Relaxed structures from a DFT study of S at the coincidence interface of Cu(111) with Al-terminated wurtzite AlN(0001)

They can include metastable forms and reference structures, such as a clean host or a free molecule. Learned potentials proposed many of the starting structures, and made any amorphous part.

A slab (Al36Cu91N36S), relaxed in r2SCAN with the first 31 atoms held:
164
Lattice="8.849 2.1896 0 -6.3207 6.5687 0 0 0 35.53" pbc="T T F"
Al -0.415 1.694 14.159
Al 2.531 2.423 14.184
Al 5.483 3.157 14.184
Al -2.521 3.886 14.184
Al 0.422 4.619 14.184
Al 3.371 5.346 14.184
Al -4.636 6.073 14.159
Al -1.685 6.801 14.184
Al 1.267 7.539 14.159
N 2.531 8.751 14.692
N -2.099 2.185 14.769
N 0.847 2.913 14.765
N 3.795 3.642 14.85
N 1.684 5.836 14.769
N 4.637 6.56 14.765
N -3.369 7.286 14.769
N -0.42 8.023 14.765
N -1.261 5.102 14.871
Cu 2.531 8.751 16.649
Cu 6.308 2.038 16.653
Cu -1.423 2.163 16.673
Cu 3.805 2.225 16.668
Cu 1.149 2.268 16.653
Cu -0.071 4.347 16.747
Cu 2.562 4.343 16.668
Cu -2.511 4.448 16.747
Cu 5.018 4.36 16.668
Cu 1.365 6.431 16.673
Cu -1.203 6.511 16.747
Cu 3.928 6.621 16.653
Cu -3.726 6.712 16.673
S 2.146 4.16 4.839
Al 0.059 0.021 6.486
Al -2.07 2.233 6.479
Al 0.923 2.984 6.569
Al 3.666 3.664 6.574
Al -1.277 5.061 6.562
Al 1.708 5.7 6.575
Al -3.408 7.273 6.566
Al -0.429 8.008 6.904
Al -4.201 4.38 7.007
N -0.386 1.726 7.148
N 5.441 3.192 7.085
N 1.305 7.491 7.088
N -1.711 6.774 7.219
N 2.541 2.381 7.295
N -2.512 3.868 7.301
N 0.383 4.624 7.295
N 3.38 5.348 7.32
N -4.646 6.086 7.308
Al -0.405 1.707 9.092
Al 5.467 3.196 9.1
Al 1.308 7.517 9.107
Al 2.531 2.411 9.169
Al -2.495 3.876 9.206
Al 0.413 4.612 9.168
Al 3.361 5.33 9.216
Al -4.636 6.102 9.216
Al -1.708 6.779 9.154
N -0.41 8.03 9.633
N 8.834 2.193 9.732
N 6.755 4.353 9.735
N 0.846 2.909 9.761
N 3.802 3.63 9.761
N -4.206 4.37 9.752
N -1.26 5.107 9.788
N 1.68 5.834 9.764
N -3.358 7.292 9.791
Al -0.417 8.027 11.631
Al 8.842 2.189 11.659
Al 0.846 2.911 11.671
Al 3.799 3.635 11.67
Al 6.75 4.365 11.661
Al -1.258 5.104 11.682
Al 1.68 5.832 11.678
Al 4.64 6.558 11.681
Al -3.362 7.293 11.69
N -0.419 1.7 12.245
N -4.635 6.073 12.236
N 1.256 7.537 12.228
N 2.536 2.43 12.271
N 5.481 3.152 12.252
N -2.521 3.883 12.263
N 0.421 4.614 12.273
N 3.372 5.337 12.259
N -1.669 6.81 12.261
Cu 5.04 1.444 18.731
Cu -0.02 1.452 18.686
Cu 2.5 1.491 18.713
Cu 3.796 3.642 18.737
Cu 6.308 3.595 18.712
Cu 1.27 3.663 18.731
Cu 2.581 5.84 18.713
Cu 5.077 5.818 18.73
Cu -5.041 5.852 18.686
Cu 1.279 8.001 18.686
Cu -1.272 3.619 18.765
Cu 0.029 5.833 18.766
Cu -2.539 5.853 18.766
Cu 1.262 0.718 20.782
Cu -2.528 2.896 20.805
Cu 0.007 2.904 20.799
Cu 2.529 2.911 20.802
Cu 5.056 2.905 20.802
Cu 7.589 2.903 20.781
Cu -3.794 5.095 20.799
Cu -1.261 5.097 20.81
Cu 1.278 5.101 20.806
Cu 3.798 5.098 20.802
Cu -2.534 7.295 20.806
Cu 0.003 7.292 20.798
Cu 2.534 7.29 20.781
Cu 2.527 8.744 22.849
Cu -1.264 2.172 22.857
Cu 1.265 2.172 22.858
Cu 3.791 2.176 22.867
Cu 6.32 2.176 22.858
Cu -2.53 4.362 22.863
Cu 0.002 4.363 22.863
Cu 2.529 4.363 22.867
Cu 5.054 4.363 22.867
Cu -3.796 6.553 22.857
Cu -1.266 6.555 22.863
Cu 1.264 6.556 22.857
Cu 3.789 6.554 22.858
Cu -0.004 1.446 24.921
Cu 2.524 1.446 24.926
Cu 5.053 1.448 24.926
Cu -1.268 3.636 24.924
Cu 1.26 3.635 24.926
Cu 3.789 3.637 24.932
Cu 6.317 3.638 24.926
Cu -5.062 5.827 24.921
Cu -2.534 5.826 24.924
Cu -0.004 5.827 24.924
Cu 2.524 5.827 24.926
Cu 5.051 5.827 24.927
Cu 1.261 8.017 24.921
Cu 1.257 0.711 26.982
Cu -2.535 2.902 26.982
Cu -0.007 2.901 26.982
Cu 2.521 2.901 26.985
Cu 5.051 2.901 26.984
Cu 7.579 2.901 26.982
Cu -3.801 5.091 26.982
Cu -1.272 5.091 26.98
Cu 1.256 5.091 26.982
Cu 3.785 5.091 26.984
Cu -2.535 7.281 26.982
Cu -0.006 7.281 26.981
Cu 2.521 7.28 26.981
Cu -1.27 2.17 29.023
Cu 1.258 2.17 29.025
Cu 3.787 2.17 29.025
Cu 6.316 2.171 29.024
Cu -2.535 4.361 29.023
Cu -0.007 4.36 29.023
Cu 2.521 4.36 29.025
Cu 5.051 4.361 29.025
Cu -3.799 6.55 29.024
Cu -1.27 6.55 29.023
Cu 1.258 6.55 29.023
Cu 3.786 6.55 29.025
Cu 2.522 8.739 29.024

A slab (Al36Cu91N36S), relaxed in r2SCAN with the first 31 atoms held:
164
Lattice="8.849 2.1896 0 -6.3207 6.5687 0 0 0 35.53" pbc="T T F"
Al -0.415 1.694 14.159
Al 2.531 2.423 14.184
Al 5.483 3.157 14.184
Al -2.521 3.886 14.184
Al 0.422 4.619 14.184
Al 3.371 5.346 14.184
Al -4.636 6.073 14.159
Al -1.685 6.801 14.184
Al 1.267 7.539 14.159
N 2.531 8.751 14.692
N -2.099 2.185 14.769
N 0.847 2.913 14.765
N 3.795 3.642 14.85
N 1.684 5.836 14.769
N 4.637 6.56 14.765
N -3.369 7.286 14.769
N -0.42 8.023 14.765
N -1.261 5.102 14.871
Cu 2.531 8.751 16.649
Cu 6.308 2.038 16.653
Cu -1.423 2.163 16.673
Cu 3.805 2.225 16.668
Cu 1.149 2.268 16.653
Cu -0.071 4.347 16.747
Cu 2.562 4.343 16.668
Cu -2.511 4.448 16.747
Cu 5.018 4.36 16.668
Cu 1.365 6.431 16.673
Cu -1.203 6.511 16.747
Cu 3.928 6.621 16.653
Cu -3.726 6.712 16.673
Al 0.844 2.911 6.503
Al 3.795 3.642 6.502
Al -1.262 5.102 6.501
Al 4.638 6.563 6.504
Al -0.417 8.021 6.504
Al 2.531 8.751 6.512
Al 6.746 4.372 6.877
Al 1.688 5.833 6.878
Al -3.369 7.29 6.875
N -0.398 1.691 7.237
N 2.526 2.446 7.229
N 5.466 3.141 7.23
N -2.531 3.906 7.23
N 0.409 4.6 7.229
N 3.394 5.339 7.229
N -4.647 6.059 7.237
N -1.663 6.799 7.229
N 1.26 7.555 7.236
Al -0.396 1.69 9.166
Al 2.526 2.448 9.156
Al 5.464 3.14 9.157
Al -2.532 3.908 9.156
Al 0.407 4.598 9.156
Al 3.396 5.338 9.157
Al -4.649 6.058 9.166
Al -1.66 6.799 9.156
Al 1.26 7.557 9.166
N 6.742 4.373 9.716
N 1.688 5.829 9.715
N -3.366 7.293 9.716
N 0.849 2.914 9.766
N 3.795 3.642 9.761
N -1.261 5.102 9.761
N 4.638 6.558 9.766
N -0.422 8.023 9.766
N 2.531 8.751 9.763
Al 0.849 2.914 11.678
Al 3.795 3.642 11.669
Al 6.743 4.375 11.658
Al -1.261 5.102 11.669
Al 1.686 5.829 11.658
Al 4.638 6.558 11.679
Al -3.365 7.291 11.658
Al -0.422 8.023 11.678
Al 2.531 8.751 11.677
N -0.423 1.702 12.238
N -4.625 6.076 12.238
N 1.264 7.528 12.237
N 2.539 2.424 12.262
N 5.478 3.163 12.262
N -2.521 3.887 12.264
N 0.421 4.618 12.264
N 3.368 5.339 12.262
N -1.684 6.8 12.264
Cu 5.04 1.443 18.731
Cu -0.021 1.45 18.684
Cu 2.499 1.489 18.717
Cu 3.795 3.641 18.735
Cu 6.307 3.592 18.712
Cu 1.269 3.661 18.731
Cu -5.041 5.85 18.684
Cu 2.582 5.838 18.712
Cu 5.076 5.817 18.73
Cu 1.279 8.001 18.686
Cu -1.272 3.618 18.767
Cu 0.027 5.83 18.767
Cu -2.538 5.852 18.765
Cu 1.26 0.714 20.782
Cu -2.53 2.893 20.802
Cu 0.006 2.901 20.799
Cu 2.528 2.91 20.803
Cu 5.054 2.903 20.801
Cu 7.587 2.901 20.783
Cu -3.795 5.092 20.797
Cu -1.263 5.094 20.814
Cu 1.278 5.098 20.804
Cu 3.798 5.094 20.804
Cu -2.534 7.291 20.807
Cu 0.001 7.291 20.796
Cu 2.533 7.287 20.779
Cu -1.267 2.172 22.859
Cu 1.264 2.17 22.856
Cu 3.79 2.172 22.866
Cu 6.318 2.173 22.857
Cu -2.532 4.356 22.865
Cu 0.001 4.36 22.861
Cu 2.528 4.364 22.869
Cu 5.056 4.361 22.87
Cu -1.265 6.55 22.866
Cu -3.798 6.551 22.855
Cu 1.263 6.553 22.855
Cu 3.788 6.552 22.855
Cu 2.523 8.741 22.851
Cu -0.003 1.443 24.916
Cu 2.523 1.44 24.925
Cu 5.051 1.44 24.922
Cu -1.264 3.632 24.93
Cu 1.262 3.629 24.924
Cu 3.787 3.628 24.928
Cu 6.315 3.626 24.929
Cu -5.065 5.824 24.919
Cu -2.538 5.821 24.921
Cu -0.003 5.818 24.926
Cu 2.524 5.824 24.929
Cu 5.045 5.825 24.932
Cu 1.256 8.011 24.922
Cu 1.264 0.711 26.993
Cu -2.537 2.895 26.958
Cu 0.007 2.891 26.997
Cu 2.52 2.885 26.997
Cu 5.038 2.884 26.999
Cu 7.592 2.9 26.974
Cu -3.806 5.101 26.997
Cu -1.284 5.095 26.974
Cu 1.256 5.079 26.981
Cu 3.781 5.07 26.977
Cu -2.544 7.28 26.993
Cu -0.012 7.277 26.979
Cu 2.524 7.278 26.979
Cu -1.292 2.171 29.006
Cu 6.345 2.17 29.009
Cu -2.532 4.332 29.006
Cu -0.029 4.377 29.01
Cu 2.514 4.372 29.021
Cu 5.065 4.369 29.008
Cu -1.252 6.538 29.016
Cu 1.257 6.543 29.023
Cu 3.774 6.513 29.011
Cu 2.508 8.717 29.017
Cu 1.183 2.207 29.093
Cu 3.86 2.204 29.093
Cu -3.801 6.458 29.089
S 2.52 1.432 30.668

A slab (Al36Cu90N36S, net moment 1.8 μB), relaxed in r2SCAN with the first 31 atoms held:
163
Lattice="8.849 2.1896 0 -6.3207 6.5687 0 0 0 35.53" pbc="T T F"
Al -0.415 1.694 14.159
Al 2.531 2.423 14.184
Al 5.483 3.157 14.184
Al -2.521 3.886 14.184
Al 0.422 4.619 14.184
Al 3.371 5.346 14.184
Al -4.636 6.073 14.159
Al -1.685 6.801 14.184
Al 1.267 7.539 14.159
N 2.531 8.751 14.692
N -2.099 2.185 14.769
N 0.847 2.913 14.765
N 3.795 3.642 14.85
N 1.684 5.836 14.769
N 4.637 6.56 14.765
N -3.369 7.286 14.769
N -0.42 8.023 14.765
N -1.261 5.102 14.871
Cu 2.531 8.751 16.649
Cu 6.308 2.038 16.653
Cu -1.423 2.163 16.673
Cu 3.805 2.225 16.668
Cu 1.149 2.268 16.653
Cu -0.071 4.347 16.747
Cu 2.562 4.343 16.668
Cu -2.511 4.448 16.747
Cu 5.018 4.36 16.668
Cu 1.365 6.431 16.673
Cu -1.203 6.511 16.747
Cu 3.928 6.621 16.653
Cu -3.726 6.712 16.673
S -0.418 1.696 4.843
Al 3.821 3.59 6.521
Al -4.161 4.407 6.522
Al -3.307 7.276 6.536
Al -1.31 5.177 6.574
Al -0.497 7.989 6.578
Al -0.022 0.152 6.667
Al -1.959 2.144 6.677
Al 0.74 2.796 6.66
Al 1.687 5.835 6.928
N 0.393 4.581 7.127
N 3.412 5.336 7.137
N 1.26 7.586 7.131
N 2.496 2.421 7.159
N 5.525 3.164 7.177
N -2.491 3.861 7.176
N -4.657 6.103 7.163
N -1.69 6.809 7.354
N -0.416 1.701 7.581
Al 2.52 2.42 9.113
Al 5.496 3.162 9.127
Al -2.516 3.876 9.126
Al 0.395 4.58 9.138
Al 3.417 5.335 9.113
Al -4.637 6.088 9.12
Al 1.26 7.583 9.146
Al -1.69 6.81 9.216
Al -0.418 1.699 9.377
N 1.687 5.832 9.615
N 3.799 3.632 9.702
N -4.201 4.379 9.706
N 2.935 0.732 9.753
N 5.907 1.469 9.756
N 0.882 2.942 9.806
N 6.703 4.387 9.809
N -1.261 5.088 9.752
N 2.545 8.714 9.802
Al 3.796 3.637 11.638
Al -4.206 4.374 11.648
Al 1.686 5.83 11.631
Al 5.901 1.461 11.677
Al 0.868 2.928 11.703
Al 6.721 4.383 11.702
Al -1.263 5.097 11.668
Al -3.374 7.295 11.671
Al 2.54 8.73 11.7
N -0.418 1.701 12.224
N 3.369 5.34 12.223
N -4.619 6.066 12.247
N 1.26 7.517 12.233
N 2.55 2.43 12.271
N 5.465 3.158 12.272
N -2.529 3.9 12.274
N 0.424 4.63 12.26
N -1.681 6.801 12.25
Cu 5.041 1.445 18.731
Cu -0.02 1.453 18.684
Cu 2.499 1.492 18.714
Cu 3.795 3.643 18.737
Cu 6.308 3.595 18.713
Cu 1.27 3.664 18.729
Cu 2.582 5.842 18.713
Cu 5.078 5.819 18.731
Cu -5.04 5.852 18.685
Cu 1.279 8.001 18.685
Cu -1.272 3.619 18.764
Cu 0.029 5.834 18.765
Cu -2.538 5.854 18.766
Cu 1.26 0.719 20.782
Cu -2.528 2.895 20.805
Cu 0.006 2.903 20.797
Cu 2.527 2.912 20.803
Cu 5.055 2.905 20.802
Cu 7.589 2.902 20.782
Cu -3.795 5.096 20.798
Cu -1.262 5.097 20.809
Cu 1.278 5.103 20.804
Cu 3.799 5.098 20.803
Cu -2.537 7.295 20.805
Cu 0.002 7.292 20.797
Cu 2.535 7.292 20.782
Cu -1.263 2.172 22.856
Cu 1.262 2.175 22.858
Cu 3.788 2.178 22.867
Cu 6.321 2.177 22.859
Cu -2.53 4.363 22.86
Cu 0.002 4.366 22.858
Cu 2.529 4.367 22.867
Cu 5.055 4.364 22.867
Cu -3.8 6.555 22.857
Cu -1.267 6.557 22.859
Cu 1.265 6.561 22.856
Cu 3.79 6.558 22.86
Cu 2.526 8.746 22.857
Cu -0.005 1.444 24.931
Cu 2.516 1.443 24.922
Cu 5.051 1.446 24.922
Cu -1.266 3.635 24.917
Cu 1.258 3.638 24.923
Cu 3.788 3.637 24.929
Cu 6.323 3.633 24.924
Cu -5.065 5.828 24.931
Cu -2.537 5.825 24.916
Cu -0.004 5.831 24.916
Cu 2.524 5.834 24.924
Cu 5.053 5.827 24.924
Cu 1.263 8.018 24.931
Cu 1.236 0.701 27.016
Cu -2.535 2.898 26.968
Cu -0.006 2.894 26.979
Cu 2.522 2.898 26.974
Cu 5.052 2.905 26.974
Cu 7.598 2.89 27.017
Cu -3.809 5.095 26.979
Cu -1.272 5.092 26.965
Cu 1.258 5.094 26.967
Cu 3.78 5.092 26.974
Cu -2.54 7.283 26.967
Cu -0.001 7.287 26.979
Cu 2.52 7.304 27.016
Cu -1.283 2.196 28.99
Cu 1.267 2.193 28.993
Cu 3.776 2.171 29.02
Cu 6.289 2.172 28.993
Cu -2.539 4.368 29.017
Cu -0.012 4.356 29.017
Cu 2.524 4.369 29.021
Cu 5.053 4.354 29.02
Cu -3.776 6.549 28.99
Cu 1.242 6.53 28.99
Cu 3.797 6.531 28.993
Cu -1.266 6.551 29.017

A slab (Al36Cu91N36S), relaxed in r2SCAN with the first 31 atoms held:
164
Lattice="8.849 2.1896 0 -6.3207 6.5687 0 0 0 35.53" pbc="T T F"
Al -0.415 1.694 14.159
Al 2.531 2.423 14.184
Al 5.483 3.157 14.184
Al -2.521 3.886 14.184
Al 0.422 4.619 14.184
Al 3.371 5.346 14.184
Al -4.636 6.073 14.159
Al -1.685 6.801 14.184
Al 1.267 7.539 14.159
N 2.531 8.751 14.692
N -2.099 2.185 14.769
N 0.847 2.913 14.765
N 3.795 3.642 14.85
N 1.684 5.836 14.769
N 4.637 6.56 14.765
N -3.369 7.286 14.769
N -0.42 8.023 14.765
N -1.261 5.102 14.871
Cu 2.531 8.751 16.649
Cu 6.308 2.038 16.653
Cu -1.423 2.163 16.673
Cu 3.805 2.225 16.668
Cu 1.149 2.268 16.653
Cu -0.071 4.347 16.747
Cu 2.562 4.343 16.668
Cu -2.511 4.448 16.747
Cu 5.018 4.36 16.668
Cu 1.365 6.431 16.673
Cu -1.203 6.511 16.747
Cu 3.928 6.621 16.653
Cu -3.726 6.712 16.673
Al 0.844 2.911 6.503
Al 3.795 3.642 6.502
Al -1.262 5.102 6.501
Al 4.638 6.563 6.503
Al -0.418 8.021 6.504
Al 2.531 8.752 6.512
Al 6.747 4.372 6.877
Al 1.688 5.833 6.878
Al -3.369 7.29 6.875
N -0.398 1.691 7.237
N 2.526 2.446 7.229
N 5.466 3.141 7.23
N -2.531 3.906 7.23
N 0.409 4.6 7.229
N 3.394 5.339 7.229
N -4.647 6.059 7.237
N -1.663 6.799 7.23
N 1.26 7.556 7.236
Al -0.396 1.69 9.166
Al 2.526 2.448 9.157
Al 5.464 3.14 9.157
Al -2.532 3.908 9.156
Al 0.407 4.598 9.156
Al 3.396 5.338 9.156
Al -4.649 6.058 9.166
Al -1.66 6.799 9.156
Al 1.26 7.558 9.165
N 6.742 4.373 9.716
N 1.688 5.829 9.715
N -3.366 7.293 9.716
N 0.849 2.914 9.766
N 3.795 3.642 9.761
N -1.261 5.102 9.762
N 4.638 6.558 9.766
N -0.422 8.023 9.766
N 2.531 8.751 9.763
Al 0.849 2.914 11.678
Al 3.795 3.642 11.669
Al 6.743 4.375 11.658
Al -1.261 5.102 11.67
Al 1.686 5.829 11.658
Al 4.638 6.558 11.679
Al -3.365 7.291 11.658
Al -0.422 8.023 11.678
Al 2.531 8.751 11.676
N -0.423 1.702 12.238
N -4.625 6.075 12.238
N 1.264 7.528 12.238
N 2.539 2.424 12.262
N 5.478 3.163 12.262
N -2.521 3.887 12.264
N 0.421 4.618 12.264
N 3.368 5.339 12.262
N -1.684 6.801 12.264
Cu 5.04 1.442 18.731
Cu -0.021 1.451 18.684
Cu 2.499 1.489 18.712
Cu 3.794 3.641 18.738
Cu 6.307 3.593 18.714
Cu 1.268 3.662 18.731
Cu 2.58 5.84 18.714
Cu 5.077 5.816 18.731
Cu -5.043 5.851 18.684
Cu 1.278 7.999 18.686
Cu -1.274 3.618 18.766
Cu 0.027 5.832 18.766
Cu -2.541 5.853 18.765
Cu 1.261 0.715 20.779
Cu -2.531 2.893 20.808
Cu 0.004 2.901 20.797
Cu 2.527 2.908 20.805
Cu 5.054 2.902 20.802
Cu 7.586 2.9 20.779
Cu -3.797 5.091 20.798
Cu -1.266 5.093 20.809
Cu 1.276 5.098 20.805
Cu 3.797 5.094 20.802
Cu -2.536 7.294 20.805
Cu 0.002 7.288 20.797
Cu 2.532 7.287 20.784
Cu 2.524 8.741 22.847
Cu -1.266 2.167 22.855
Cu 1.261 2.169 22.855
Cu 3.79 2.172 22.872
Cu 6.317 2.171 22.854
Cu -2.534 4.36 22.869
Cu -0.003 4.36 22.858
Cu 2.528 4.362 22.869
Cu 5.05 4.36 22.869
Cu 3.787 6.549 22.86
Cu -3.798 6.551 22.852
Cu -1.269 6.551 22.861
Cu 1.261 6.551 22.863
Cu -0.008 1.44 24.921
Cu 2.518 1.442 24.925
Cu 5.056 1.442 24.929
Cu -1.273 3.627 24.922
Cu 1.256 3.63 24.917
Cu 3.784 3.631 24.941
Cu 6.312 3.63 24.917
Cu -5.064 5.82 24.912
Cu -2.542 5.825 24.926
Cu -0.01 5.813 24.925
Cu 2.522 5.821 24.934
Cu 5.047 5.819 24.934
Cu 1.259 8.011 24.921
Cu 1.252 0.702 26.968
Cu -2.549 2.888 26.993
Cu -0.01 2.895 26.968
Cu 2.516 2.904 26.996
Cu 5.051 2.906 26.993
Cu 7.573 2.894 26.968
Cu -3.82 5.082 26.99
Cu -1.29 5.081 26.973
Cu 1.262 5.072 26.99
Cu 3.781 5.083 27.011
Cu -2.536 7.287 26.976
Cu -0.001 7.262 26.974
Cu 2.526 7.269 26.994
Cu 3.787 2.141 29.026
Cu 6.331 2.142 29.005
Cu -1.261 2.151 29.005
Cu 1.236 2.153 29.008
Cu -0.041 4.343 29.002
Cu -2.526 4.368 29.02
Cu -1.276 6.541 29.014
Cu 1.232 6.546 29.023
Cu -3.798 6.569 29.004
Cu 2.518 8.749 29.008
Cu 2.453 4.319 29.099
Cu 5.105 4.314 29.099
Cu 3.783 6.609 29.101
S 3.78 5.076 30.695
